Relaxed surfaces of ScSi2Hf (Amm2)

Miller indices refer to the conventional cell with roughly a = 3.7 Å, b = 3.9 Å, c = 9.9 Å. A slab's termination, or an adsorbate's site, needn't be the most stable one. Unless it was free, the lattice is the bulk crystal's, which may come from another functional.

A (001) slab (3 Hf, 3 Sc and 6 Si atoms), relaxed in r2SCAN with the first 4 atoms held:
12
Lattice="3.7009 0 0 0 3.821 0 0 0 27.6179" pbc="T T F"
Hf 1.85 1.91 12.417
Si 0 0 12.993
Si 1.85 0 14.593
Sc 0 1.91 15.201
Hf 1.85 0 7.68
Si 0 1.91 7.826
Si 1.85 1.91 9.684
Sc 0 0 10.271
Hf 1.85 0 17.355
Si 0 1.91 17.891
Si 1.85 1.91 19.552
Sc 0 0 20.003

A (111) slab (6 Hf, 6 Sc and 12 Si atoms), relaxed in r2SCAN with the first 8 atoms held:
24
Lattice="5.2755 0 0 1.3837 5.1363 0 0 0 28.697" pbc="T T F"
Si 3.938 0.097 12.633
Sc 5.196 2.512 12.791
Hf 2.602 4.544 13.348
Si 2.447 1.832 13.498
Si 3.938 2.763 15.199
Sc 3.813 0.042 15.357
Hf 1.219 2.075 15.914
Si 2.447 4.498 16.064
Si 1.365 5.009 7.428
Sc 1.259 2.344 7.686
Si 3.847 1.684 8.158
Hf 3.956 4.415 8.299
Si 5.281 2.576 10.066
Sc 6.584 4.989 10.206
Hf 2.6 1.873 10.748
Si 3.824 4.304 10.946
Si 2.556 0.286 17.764
Sc 3.816 2.715 17.955
Hf 6.487 4.745 18.509
Si 1.092 2.031 18.596
Sc 2.422 0.192 20.483
Si 2.519 2.937 20.553
Hf 5.127 2.243 20.873
Si 6.342 4.709 21.3

A (110) slab (8 Hf, 8 Sc and 16 Si atoms), relaxed in r2SCAN:
32
Lattice="5.3194 0 0 0 9.8348 0 0 0 24.3043" pbc="T T F"
Si 5.315 5.728 7.401
Si 2.622 9.084 7.465
Sc 0.038 8.426 7.57
Hf 2.683 6.394 7.7
Si 4.012 0.83 8.636
Si 1.333 4.115 8.589
Sc 3.998 3.545 8.791
Hf 1.357 1.339 8.917
Hf 5.234 6.297 10.138
Si 2.563 5.708 10.212
Sc 2.586 8.416 10.18
Si 5.236 9.051 10.203
Hf 3.855 1.357 11.432
Sc 1.194 3.494 11.415
Si 1.207 0.792 11.512
Si 3.865 4.1 11.454
Si 5.145 5.709 12.792
Hf 2.497 6.275 12.872
Sc 5.159 8.411 12.889
Si 2.487 9.017 12.85
Si 3.789 0.791 14.092
Sc 3.766 3.499 14.124
Si 1.116 4.134 14.101
Hf 1.118 1.379 14.166
Hf 4.995 6.257 15.387
Sc 2.354 8.462 15.514
Si 2.34 5.748 15.668
Si 5.019 9.033 15.715
Hf 3.67 1.476 16.604
Sc 0.995 3.508 16.734
Si 3.73 4.166 16.839
Si 1.038 0.811 16.904

A (100) slab (4 Hf, 4 Sc and 8 Si atoms), relaxed in r2SCAN with the first 8 atoms held:
16
Lattice="3.821 0 0 1.9105 4.9174 0 0 0 27.9531" pbc="T T F"
Si 1.91 0.792 11.201
Hf 1.91 3.534 11.201
Sc 3.821 1.4 13.051
Si 3.821 4.109 13.051
Si 1.91 0.792 14.902
Hf 1.91 3.534 14.902
Sc 3.821 1.4 16.752
Si 3.821 4.109 16.752
Si 1.91 0.536 7.39
Hf 1.91 3.483 7.655
Sc 3.821 1.361 9.279
Si 3.821 4.072 9.363
Si 1.91 0.824 18.621
Hf 1.91 3.581 18.636
Sc 3.821 1.421 20.424
Si 3.821 4.306 20.512
